Relaxed structures: Fr2BiF6

Films of Fr2BiF6 were cut with (10-10) or (10-11) faces. Each has the bulk's composition, and bare surfaces. Indices refer to the conventional cell of the ordered crystal (P-3m1). The in-plane lattice was held at the bulk's, and all atoms relaxed.

Fr2BiF6 (P-3m1), relaxed in PBEsol:
{"group": "P-3m1", "cell": {"a": 6.579, "c": 5.119}, "sites": [["Bi", "1a", 0, 0, 0], ["F", "6i", 0.1586, 0.3171, 0.2254], ["Fr", "2d", "1/3", "2/3", 0.7017]]}

The (10-10) surface of Fr2BiF6 (P-3m1), 11.4 Å film, relaxed in r2SCAN:
18
Lattice="5.1054 0 0 0 6.627 0 0 0 22.5081" pbc="T T F"
Fr 3.54 0 6.666
F 3.901 3.314 6.651
F 1.097 1.602 7.501
F 1.097 5.025 7.501
Bi 0.08 3.314 8.325
F 3.966 1.819 9.257
F 3.966 4.808 9.257
F 1.162 3.314 10.187
Fr 1.484 0 10.375
Fr 3.621 3.314 12.133
F 3.943 0 12.321
F 1.14 1.495 13.251
F 1.14 5.132 13.251
Bi 5.026 0 14.183
F 4.009 1.712 15.007
F 4.009 4.915 15.007
Fr 1.565 3.314 15.842
F 1.204 0 15.857

The (10-10) surface of Fr2BiF6 (P-3m1), 11.4 Å film, relaxed in PBEsol:
18
Lattice="5.1184 0 0 0 6.5782 0 0 0 22.5081" pbc="T T F"
Fr 3.546 0 6.736
F 3.924 3.289 6.656
F 1.107 1.583 7.528
F 1.107 4.995 7.528
Bi 0.075 3.289 8.345
F 3.98 1.784 9.286
F 3.98 4.794 9.286
F 1.166 3.289 10.207
Fr 1.486 0 10.394
Fr 3.633 3.289 12.114
F 3.952 0 12.301
F 1.139 1.505 13.222
F 1.139 5.073 13.222
Bi 5.044 0 14.163
F 4.012 1.706 14.98
F 4.012 4.872 14.98
Fr 1.572 3.289 15.772
F 1.194 0 15.852

The (10-11) surface of Fr2BiF6 (P-3m1), 7.6 Å film, relaxed in r2SCAN:
18
Lattice="6.627 0 0 -3.3135 7.6814 0 0 0 19.7278" pbc="T T F"
F 1.625 3.275 6.633
F 5.002 3.275 6.633
F 0 5.58 7.687
Fr 3.314 5.768 7.825
Bi 0 3.455 7.968
Fr 3.314 1.075 8.164
F 0 1.308 8.234
F 1.55 3.491 9.479
F 5.077 3.491 9.479
F -1.551 6.755 10.248
F 1.55 6.755 10.248
F 3.314 1.257 11.493
Fr 0 1.49 11.564
Bi 0 6.791 11.76
Fr 3.314 4.478 11.903
F 0 4.666 12.04
F -1.625 6.971 13.095
F 1.625 6.971 13.095

The (10-11) surface of Fr2BiF6 (P-3m1), 7.6 Å film, relaxed in PBEsol:
18
Lattice="6.5782 0 0 -3.2891 7.6585 0 0 0 19.7278" pbc="T T F"
F 1.638 3.251 6.634
F 4.94 3.251 6.634
F 0 5.557 7.672
Fr 3.289 5.729 7.844
Bi 0 3.429 7.959
Fr 3.289 1.071 8.175
F 0 1.277 8.22
F 1.544 3.467 9.482
F 5.034 3.467 9.482
F -1.544 6.748 10.245
F 1.544 6.748 10.245
F 3.289 1.281 11.508
Fr 0 1.486 11.553
Bi 0 6.787 11.769
Fr 3.289 4.487 11.884
F 0 4.659 12.056
F -1.638 6.965 13.094
F 1.638 6.965 13.094
